Relaxed crystal structures

LuTh2Si6C2N9 (P4bm), relaxed in r2SCAN:
{"group": "P4bm", "cell": {"a": 9.992, "c": 4.952}, "sites": [["Lu", "2a", 0, 0, -0.037], ["Th", "4c", 0.6803, 0.1803, -0.0339], ["Si", "8d", 0.2134, 0.0737, 0.5319], ["Si", "4c", 0.1174, 0.6174, 0.0601], ["N", "8d", 0.0831, 0.1735, 0.6508], ["N", "8d", 0.2212, 0.0758, 0.18], ["C", "4c", 0.1424, 0.6424, 0.703], ["N", "2b", 0.5, 0, 0.1375]]}

LaHfSi4C2N5 (Cmc21), relaxed in r2SCAN:
{"group": "Cmc2_1", "cell": {"a": 5.865, "b": 10.4, "c": 9.853}, "sites": [["La", "4a", 0, 0.3271, 0.25], ["Hf", "4a", 0, 0.6704, 0.1214], ["Si", "4a", 0, 0.0001, 0.1879], ["Si", "4a", 0, 0.1714, 0.9289], ["Si", "8b", 0.2529, 0.9161, 0.9297], ["C", "4a", 0, 0.0036, -0.0007], ["C", "4a", 0, 0.1618, 0.7474], ["N", "4a", 0, 0.4948, 0.9784], ["N", "8b", 0.2396, 0.2569, 0.9865], ["N", "8b", 0.2359, 0.9141, 0.751]]}

CaTaSi4C2N5 (Cmc21), relaxed in r2SCAN:
{"group": "Cmc2_1", "cell": {"a": 5.8, "b": 10.276, "c": 9.708}, "sites": [["Ca", "4a", 0, 0.3352, 0.25], ["Ta", "4a", 0, 0.6771, 0.1143], ["Si", "4a", 0, 0.0024, 0.1724], ["Si", "4a", 0, 0.1698, 0.918], ["Si", "8b", 0.2552, 0.9136, 0.9172], ["C", "4a", 0, 0.0011, -0.017], ["C", "4a", 0, 0.1642, 0.7312], ["N", "4a", 0, 0.4931, 0.9692], ["N", "8b", 0.2473, 0.2516, 0.9726], ["N", "8b", 0.2429, 0.9139, 0.7344]]}

NdHfSi4C2N5 (Cc), relaxed in r2SCAN:
{"group": "Cc", "cell": {"a": 5.843, "b": 10.349, "c": 9.853, "beta": 89.99}, "sites": [["Nd", "4a", 0.005, 0.3311, 0.25], ["Hf", "4a", -0.0013, 0.6715, 0.1114], ["Si", "4a", -0.0012, -0.0002, 0.1756], ["Si", "4a", 0.008, 0.1712, 0.9171], ["Si", "4a", 0.2432, 0.9114, 0.9172], ["Si", "4a", 0.738, 0.9213, 0.9181], ["C", "4a", -0.0048, 0.0036, 0.9875], ["C", "4a", 0.0432, 0.1612, 0.7361], ["N", "4a", -0.0146, 0.4964, 0.9651], ["N", "4a", 0.2412, 0.262, 0.9759], ["N", "4a", 0.7568, 0.25, 0.9689], ["N", "4a", 0.2132, 0.8969, 0.7392], ["N", "4a", 0.7407, 0.9359, 0.7393]]}

NdYbHf2Si8C3N11 (P1), relaxed in r2SCAN:
{"group": "P1", "cell": {"a": 5.864, "b": 5.925, "c": 9.768, "alpha": 89.87, "beta": 89.98, "gamma": 119.83}, "sites": [["Nd", "1a", 0.3329, 0.6621, 0.2446], ["Yb", "1a", 0.6651, 0.3317, 0.7553], ["Hf", "1a", 0.6697, 0.3415, 0.109], ["Hf", "1a", 0.3307, 0.6654, 0.6098], ["Si", "1a", 1.0009, 0.0022, 0.1757], ["Si", "1a", 0.1726, 0.3395, 0.915], ["Si", "1a", 0.1608, 0.8244, 0.9182], ["Si", "1a", 0.6584, 0.8355, 0.9186], ["Si", "1a", 0.9992, 0.003, 0.6776], ["Si", "1a", 0.8365, 0.658, 0.4201], ["Si", "1a", 0.3347, 0.1764, 0.4178], ["Si", "1a", 0.8201, 0.1602, 0.4184], ["C", "1a", 1, 0.0046, 0.9853], ["C", "1a", 0.9957, 0.9978, 0.4897], ["C", "1a", 0.8759, 0.6783, 0.237], ["N", "1a", 0.1789, 0.3213, 0.7372], ["N", "1a", 0.4805, 0.9769, 0.9768], ["N", "1a", 0.4972, 0.5105, 0.9682], ["N", "1a", 0.0051, 0.4975, 0.9648], ["N", "1a", 0.144, 0.8278, 0.7391], ["N", "1a", 0.6787, 0.8652, 0.7397], ["N", "1a", 0.4884, -0.0002, 0.4617], ["N", "1a", 0.9818, 0.4786, 0.4776], ["N", "1a", 0.5081, 0.4965, 0.4748], ["N", "1a", 0.3195, 0.2061, 0.2389], ["N", "1a", 0.8172, 0.1403, 0.2387]]}

YbYHf2Si8C3N11 (P1), relaxed in r2SCAN:
{"group": "P1", "cell": {"a": 5.841, "b": 5.898, "c": 9.784, "alpha": 89.94, "beta": 89.96, "gamma": 119.83}, "sites": [["Y", "1a", 0.3434, 0.6707, 0.2602], ["Yb", "1a", 0.6627, 0.3304, 0.7595], ["Hf", "1a", 0.6709, 0.3422, 0.1091], ["Hf", "1a", 0.3308, 0.6653, 0.6113], ["Si", "1a", 0.0012, 0.0009, 0.1749], ["Si", "1a", 0.1741, 0.3398, 0.9155], ["Si", "1a", 0.1585, 0.8226, 0.918], ["Si", "1a", 0.6581, 0.838, 0.9187], ["Si", "1a", 0.9995, 0.0028, 0.677], ["Si", "1a", 0.8452, 0.6588, 0.4183], ["Si", "1a", 0.3334, 0.1829, 0.4163], ["Si", "1a", 0.8139, 0.1533, 0.4174], ["C", "1a", -0.0006, 0.0046, 0.9853], ["C", "1a", 0.9955, 0.9978, 0.4894], ["C", "1a", 0.9087, 0.6798, 0.2367], ["N", "1a", 0.1878, 0.3212, 0.7374], ["N", "1a", 0.4803, 0.982, 0.9741], ["N", "1a", 0.4997, 0.5127, 0.9688], ["N", "1a", 0, 0.4935, 0.9618], ["N", "1a", 0.1378, 0.8212, 0.7386], ["N", "1a", 0.679, 0.8705, 0.7397], ["N", "1a", 0.4812, 0.9993, 0.4607], ["N", "1a", 0.9848, 0.4735, 0.4755], ["N", "1a", 0.5139, 0.5059, 0.4707], ["N", "1a", 0.3155, 0.2291, 0.239], ["N", "1a", 0.7851, 0.1045, 0.2389]]}

SmYbHf2Si8C3N11 (P1), relaxed in r2SCAN:
{"group": "P1", "cell": {"a": 5.854, "b": 5.914, "c": 9.768, "alpha": 89.89, "beta": 89.97, "gamma": 119.83}, "sites": [["Sm", "1a", 0.3403, 0.6689, 0.2497], ["Yb", "1a", 0.664, 0.3312, 0.7565], ["Hf", "1a", 0.6704, 0.342, 0.109], ["Hf", "1a", 0.3308, 0.6655, 0.6101], ["Si", "1a", 0.0011, 0.0017, 0.1753], ["Si", "1a", 0.1734, 0.3393, 0.9151], ["Si", "1a", 0.1591, 0.8228, 0.9182], ["Si", "1a", 0.658, 0.8366, 0.9187], ["Si", "1a", 0.9994, 0.003, 0.6773], ["Si", "1a", 0.8408, 0.6584, 0.4193], ["Si", "1a", 0.3341, 0.18, 0.4171], ["Si", "1a", 0.817, 0.157, 0.4179], ["C", "1a", 0.9995, 0.0043, 0.9852], ["C", "1a", 0.9956, 0.9978, 0.4895], ["C", "1a", 0.8915, 0.6788, 0.2367], ["N", "1a", 0.1842, 0.3213, 0.7371], ["N", "1a", 0.4792, 0.9775, 0.9766], ["N", "1a", 0.4983, 0.5115, 0.9685], ["N", "1a", 0.0024, 0.4948, 0.9633], ["N", "1a", 0.1402, 0.8238, 0.7389], ["N", "1a", 0.6788, 0.869, 0.7398], ["N", "1a", 0.4848, 0.9999, 0.4613], ["N", "1a", 0.983, 0.476, 0.4767], ["N", "1a", 0.5112, 0.5012, 0.4729], ["N", "1a", 0.3177, 0.2173, 0.2388], ["N", "1a", 0.8005, 0.122, 0.2386]]}
